Relaxed structures from a DFT study of TaI5 adsorbed on Al-terminated Al3Ta(110)

They can include metastable forms and reference structures, such as a clean host or a free molecule. Learned potentials proposed many of the starting structures, and made any amorphous part.

A slab (Al66I5Ta19, net moment 1.1 μB), relaxed in rev-vdW-DF2 with the first 48 atoms held:
90
Lattice="10.8783 0 0 -2.7196 12.8247 0 0 0 25" pbc="T T F"
Al 1.36 2.138 6
Al 4.079 2.138 6
Al 6.799 2.138 6
Al 9.518 2.138 6
Al -1.36 6.412 6
Al 1.36 6.412 6
Al 4.079 6.412 6
Al 6.799 6.412 6
Al -1.36 10.687 6
Al 1.36 10.687 6
Al 4.079 10.687 6
Al 6.799 10.687 6
Al 0 0 7.36
Ta 2.72 0 7.36
Al 5.439 0 7.36
Ta 8.159 0 7.36
Ta 0 4.275 7.36
Al 2.72 4.275 7.36
Ta 5.439 4.275 7.36
Al 8.159 4.275 7.36
Al 0 8.55 7.36
Ta 2.72 8.55 7.36
Al 5.439 8.55 7.36
Ta 8.159 8.55 7.36
Al 1.36 2.138 8.72
Al 4.079 2.138 8.72
Al 6.799 2.138 8.72
Al 9.518 2.138 8.72
Al -1.36 6.412 8.72
Al 1.36 6.412 8.72
Al 4.079 6.412 8.72
Al 6.799 6.412 8.72
Al -1.36 10.687 8.72
Al 1.36 10.687 8.72
Al 4.079 10.687 8.72
Al 6.799 10.687 8.72
Ta 0 0 10.079
Al 2.72 0 10.079
Ta 5.439 0 10.079
Al 8.159 0 10.079
Al 0 4.275 10.079
Ta 2.72 4.275 10.079
Al 5.439 4.275 10.079
Ta 8.159 4.275 10.079
Ta 0 8.55 10.079
Al 2.72 8.55 10.079
Ta 5.439 8.55 10.079
Al 8.159 8.55 10.079
Al 1.353 2.14 11.401
Al 4.077 2.129 11.438
Al 6.797 2.124 11.409
Al 9.516 2.135 11.411
Al -1.355 6.412 11.413
Al 1.363 6.419 11.416
Al 4.08 6.411 11.419
Al 6.8 6.408 11.418
Al -1.367 10.686 11.402
Al 1.356 10.696 11.435
Al 4.078 10.699 11.41
Al 6.796 10.689 11.411
Ta 2.672 0 12.734
Ta 8.134 0.001 12.762
Ta 0.008 4.281 12.775
Ta 5.445 4.262 12.776
Ta 8.169 8.538 12.779
Ta 2.725 8.567 12.772
Al 5.382 0.001 13.001
Al 2.728 4.277 13.012
Al 8.171 4.258 12.977
Al 0.01 8.552 13.009
Al 5.451 8.563 12.981
Al 8.127 12.823 13.036
Al 1.363 2.115 14.017
Al -1.36 10.709 14.018
Al 6.786 2.136 14.073
Al 9.562 2.144 14.102
Al -1.35 6.404 14.052
Al 1.38 6.423 14.055
Al 4.085 6.416 14.061
Al 6.794 6.407 14.058
Al 4.069 10.688 14.071
Al 6.84 10.677 14.103
Al 4.061 2.164 14.182
Al 1.343 10.664 14.181
Ta 6.393 0.001 15.937
I 8.461 2.051 16.591
I 5.746 10.781 16.593
I 4.364 1.941 16.808
I 1.646 10.882 16.807
I 6.629 0 18.832

A slab (Al66I5Ta19), relaxed in rev-vdW-DF2 with the first 48 atoms held:
90
Lattice="10.8783 0 0 -2.7196 12.8247 0 0 0 25" pbc="T T F"
Al 1.36 2.138 6
Al 4.079 2.138 6
Al 6.799 2.138 6
Al 9.518 2.138 6
Al -1.36 6.412 6
Al 1.36 6.412 6
Al 4.079 6.412 6
Al 6.799 6.412 6
Al -1.36 10.687 6
Al 1.36 10.687 6
Al 4.079 10.687 6
Al 6.799 10.687 6
Al 0 0 7.36
Ta 2.72 0 7.36
Al 5.439 0 7.36
Ta 8.159 0 7.36
Ta 0 4.275 7.36
Al 2.72 4.275 7.36
Ta 5.439 4.275 7.36
Al 8.159 4.275 7.36
Al 0 8.55 7.36
Ta 2.72 8.55 7.36
Al 5.439 8.55 7.36
Ta 8.159 8.55 7.36
Al 1.36 2.138 8.72
Al 4.079 2.138 8.72
Al 6.799 2.138 8.72
Al 9.518 2.138 8.72
Al -1.36 6.412 8.72
Al 1.36 6.412 8.72
Al 4.079 6.412 8.72
Al 6.799 6.412 8.72
Al -1.36 10.687 8.72
Al 1.36 10.687 8.72
Al 4.079 10.687 8.72
Al 6.799 10.687 8.72
Ta 0 0 10.079
Al 2.72 0 10.079
Ta 5.439 0 10.079
Al 8.159 0 10.079
Al 0 4.275 10.079
Ta 2.72 4.275 10.079
Al 5.439 4.275 10.079
Ta 8.159 4.275 10.079
Ta 0 8.55 10.079
Al 2.72 8.55 10.079
Ta 5.439 8.55 10.079
Al 8.159 8.55 10.079
Al 1.356 2.133 11.416
Al 4.08 2.137 11.428
Al 6.803 2.142 11.416
Al 9.519 2.138 11.415
Al 1.363 6.405 11.431
Al 4.076 6.417 11.422
Al 6.79 6.41 11.427
Al 9.511 6.406 11.406
Al -1.351 10.69 11.426
Al 1.363 10.682 11.422
Al 4.076 10.694 11.431
Al 6.806 10.693 11.405
Ta 8.159 8.55 12.733
Ta -0.024 4.285 12.772
Ta 5.422 4.311 12.805
Ta 0.018 12.789 12.806
Ta 5.464 12.814 12.772
Ta 2.72 8.549 12.883
Al 5.473 8.547 12.9
Al -0.032 8.552 12.897
Al 2.7 4.288 12.978
Al 8.141 4.287 13.023
Al -2.7 12.813 13.022
Al 2.739 12.81 12.981
Al 9.519 2.137 14.046
Al 9.474 6.431 14.046
Al 6.846 10.669 14.046
Al 1.369 2.14 14.066
Al 4.08 2.138 14.082
Al 6.791 2.135 14.066
Al 1.263 6.41 14.147
Al 4.082 6.408 14.139
Al 6.797 6.47 14.147
Al -1.355 10.629 14.144
Al 1.359 10.684 14.139
Al 4.177 10.692 14.147
Ta 2.734 8.546 15.769
I 5.526 7.852 16.507
I -0.057 9.249 16.507
I 2.175 5.744 16.585
I 3.302 11.342 16.597
I 2.731 8.54 18.759

A slab (Al66I5Ta19), relaxed in rev-vdW-DF2 with the first 48 atoms held:
90
Lattice="10.8783 0 0 -2.7196 12.8247 0 0 0 25" pbc="T T F"
Al 1.36 2.138 6
Al 4.079 2.138 6
Al 6.799 2.138 6
Al 9.518 2.138 6
Al -1.36 6.412 6
Al 1.36 6.412 6
Al 4.079 6.412 6
Al 6.799 6.412 6
Al -1.36 10.687 6
Al 1.36 10.687 6
Al 4.079 10.687 6
Al 6.799 10.687 6
Al 0 0 7.36
Ta 2.72 0 7.36
Al 5.439 0 7.36
Ta 8.159 0 7.36
Ta 0 4.275 7.36
Al 2.72 4.275 7.36
Ta 5.439 4.275 7.36
Al 8.159 4.275 7.36
Al 0 8.55 7.36
Ta 2.72 8.55 7.36
Al 5.439 8.55 7.36
Ta 8.159 8.55 7.36
Al 1.36 2.138 8.72
Al 4.079 2.138 8.72
Al 6.799 2.138 8.72
Al 9.518 2.138 8.72
Al -1.36 6.412 8.72
Al 1.36 6.412 8.72
Al 4.079 6.412 8.72
Al 6.799 6.412 8.72
Al -1.36 10.687 8.72
Al 1.36 10.687 8.72
Al 4.079 10.687 8.72
Al 6.799 10.687 8.72
Ta 0 0 10.079
Al 2.72 0 10.079
Ta 5.439 0 10.079
Al 8.159 0 10.079
Al 0 4.275 10.079
Ta 2.72 4.275 10.079
Al 5.439 4.275 10.079
Ta 8.159 4.275 10.079
Ta 0 8.55 10.079
Al 2.72 8.55 10.079
Ta 5.439 8.55 10.079
Al 8.159 8.55 10.079
Al 1.355 2.138 11.409
Al 4.075 2.138 11.415
Al 6.801 2.137 11.412
Al 9.52 2.137 11.412
Al -1.355 6.412 11.401
Al 1.368 6.414 11.435
Al 4.076 6.424 11.425
Al 6.798 6.415 11.42
Al -1.356 10.691 11.399
Al 1.362 10.682 11.434
Al 4.085 10.669 11.4
Al 6.802 10.684 11.4
Ta 5.438 12.809 12.746
Ta 2.706 0.003 12.781
Ta -0.008 4.284 12.762
Ta 5.437 4.286 12.757
Ta 8.174 8.555 12.752
Ta 2.76 8.544 12.903
Al 5.423 0.009 13.022
Al 10.867 0.016 13.005
Al 2.7 4.273 12.953
Al 8.156 4.273 13.011
Al 5.49 8.523 12.979
Al 0.009 8.566 12.982
Al 9.507 2.137 14.047
Al -1.355 6.423 14.02
Al -1.379 10.688 14.021
Al 1.352 2.147 14.054
Al 6.799 2.137 14.053
Al 4.085 2.154 14.059
Al 4.123 6.255 14.126
Al 6.863 6.394 14.143
Al 1.311 10.71 14.149
Al 4.057 10.737 14.053
Al 6.827 10.691 14.078
Al 1.329 6.414 14.159
Ta 3.471 8.281 15.806
I 5.238 10.547 16.531
I 1.825 6.046 16.744
I 5.942 6.867 16.653
I 1.137 9.885 16.671
I 3.579 8.413 18.83

A slab (Al66I5Ta19), relaxed in rev-vdW-DF2 with the first 48 atoms held:
90
Lattice="10.8783 0 0 -2.7196 12.8247 0 0 0 25" pbc="T T F"
Al 1.36 2.138 6
Al 4.079 2.138 6
Al 6.799 2.138 6
Al 9.518 2.138 6
Al -1.36 6.412 6
Al 1.36 6.412 6
Al 4.079 6.412 6
Al 6.799 6.412 6
Al -1.36 10.687 6
Al 1.36 10.687 6
Al 4.079 10.687 6
Al 6.799 10.687 6
Al 0 0 7.36
Ta 2.72 0 7.36
Al 5.439 0 7.36
Ta 8.159 0 7.36
Ta 0 4.275 7.36
Al 2.72 4.275 7.36
Ta 5.439 4.275 7.36
Al 8.159 4.275 7.36
Al 0 8.55 7.36
Ta 2.72 8.55 7.36
Al 5.439 8.55 7.36
Ta 8.159 8.55 7.36
Al 1.36 2.138 8.72
Al 4.079 2.138 8.72
Al 6.799 2.138 8.72
Al 9.518 2.138 8.72
Al -1.36 6.412 8.72
Al 1.36 6.412 8.72
Al 4.079 6.412 8.72
Al 6.799 6.412 8.72
Al -1.36 10.687 8.72
Al 1.36 10.687 8.72
Al 4.079 10.687 8.72
Al 6.799 10.687 8.72
Ta 0 0 10.079
Al 2.72 0 10.079
Ta 5.439 0 10.079
Al 8.159 0 10.079
Al 0 4.275 10.079
Ta 2.72 4.275 10.079
Al 5.439 4.275 10.079
Ta 8.159 4.275 10.079
Ta 0 8.55 10.079
Al 2.72 8.55 10.079
Ta 5.439 8.55 10.079
Al 8.159 8.55 10.079
Al 1.356 2.144 11.413
Al 4.073 2.146 11.408
Al 6.798 2.142 11.424
Al 9.518 2.131 11.437
Al -1.358 6.412 11.417
Al 1.357 6.412 11.418
Al 4.078 6.414 11.416
Al 6.803 6.411 11.412
Al -1.361 10.686 11.411
Al 1.364 10.69 11.419
Al 4.079 10.693 11.424
Al 6.793 10.678 11.428
Ta 2.716 0.025 12.74
Ta -0.007 4.249 12.783
Ta 5.438 4.269 12.756
Ta 2.721 8.568 12.784
Ta 8.166 8.551 12.774
Ta 5.426 12.815 12.864
Al 0.019 0.007 12.965
Al 5.406 0.018 12.993
Al 2.716 4.266 12.955
Al 8.162 4.26 13.003
Al 5.449 8.537 12.977
Al 0.004 8.552 13.017
Al -1.333 10.709 14.047
Al 1.367 2.143 14.136
Al 4.069 2.163 14.122
Al -1.354 6.404 14.058
Al 1.359 6.402 14.061
Al 4.072 6.404 14.063
Al 6.795 6.401 14.055
Al 4.055 10.596 14.123
Al 1.324 10.708 14.113
Al 9.531 2.114 14.161
Al 6.758 2.246 14.163
Al 6.858 10.624 14.166
Ta 5.194 12.714 15.568
I 2.869 2.659 16.526
I 2.654 11.798 16.606
I 10.342 0.846 16.662
I 6.265 10.274 16.833
I 6.92 2.333 16.885

A slab (Al66I5Ta19), relaxed in rev-vdW-DF2 with the first 48 atoms held:
90
Lattice="10.8783 0 0 -2.7196 12.8247 0 0 0 25" pbc="T T F"
Al 1.36 2.138 6
Al 4.079 2.138 6
Al 6.799 2.138 6
Al 9.518 2.138 6
Al -1.36 6.412 6
Al 1.36 6.412 6
Al 4.079 6.412 6
Al 6.799 6.412 6
Al -1.36 10.687 6
Al 1.36 10.687 6
Al 4.079 10.687 6
Al 6.799 10.687 6
Al 0 0 7.36
Ta 2.72 0 7.36
Al 5.439 0 7.36
Ta 8.159 0 7.36
Ta 0 4.275 7.36
Al 2.72 4.275 7.36
Ta 5.439 4.275 7.36
Al 8.159 4.275 7.36
Al 0 8.55 7.36
Ta 2.72 8.55 7.36
Al 5.439 8.55 7.36
Ta 8.159 8.55 7.36
Al 1.36 2.138 8.72
Al 4.079 2.138 8.72
Al 6.799 2.138 8.72
Al 9.518 2.138 8.72
Al -1.36 6.412 8.72
Al 1.36 6.412 8.72
Al 4.079 6.412 8.72
Al 6.799 6.412 8.72
Al -1.36 10.687 8.72
Al 1.36 10.687 8.72
Al 4.079 10.687 8.72
Al 6.799 10.687 8.72
Ta 0 0 10.079
Al 2.72 0 10.079
Ta 5.439 0 10.079
Al 8.159 0 10.079
Al 0 4.275 10.079
Ta 2.72 4.275 10.079
Al 5.439 4.275 10.079
Ta 8.159 4.275 10.079
Ta 0 8.55 10.079
Al 2.72 8.55 10.079
Ta 5.439 8.55 10.079
Al 8.159 8.55 10.079
Al 1.358 2.138 11.412
Al 4.083 2.137 11.415
Al 6.804 2.137 11.409
Al 9.517 2.138 11.412
Al 1.354 6.431 11.4
Al 4.077 6.418 11.434
Al 6.795 6.409 11.398
Al 9.516 6.415 11.4
Al -1.359 10.684 11.42
Al 1.363 10.676 11.425
Al 4.071 10.685 11.435
Al 6.794 10.688 11.401
Ta 0.001 4.291 12.747
Ta 5.453 4.272 12.781
Ta 8.144 8.544 12.752
Ta 0.002 12.813 12.757
Ta 5.447 12.816 12.762
Ta 2.679 8.556 12.903
Al 0.002 0.002 13.011
Al 5.458 0.002 12.953
Al 2.736 4.266 13.023
Al 8.17 4.259 13.005
Al 5.431 8.534 12.982
Al -0.051 8.576 12.979
Al 9.53 2.138 14.047
Al 6.818 6.412 14.021
Al 6.794 10.677 14.02
Al 1.359 2.138 14.052
Al 4.074 2.121 14.06
Al 6.807 2.127 14.054
Al 1.383 6.363 14.053
Al 4.128 6.391 14.149
Al 9.49 6.408 14.079
Al -1.424 10.705 14.143
Al 1.316 10.844 14.125
Al 4.11 10.686 14.159
Ta 1.969 8.82 15.806
I 0.205 6.551 16.532
I 4.307 7.219 16.67
I -0.504 10.231 16.652
I 3.612 11.058 16.743
I 1.862 8.689 18.829
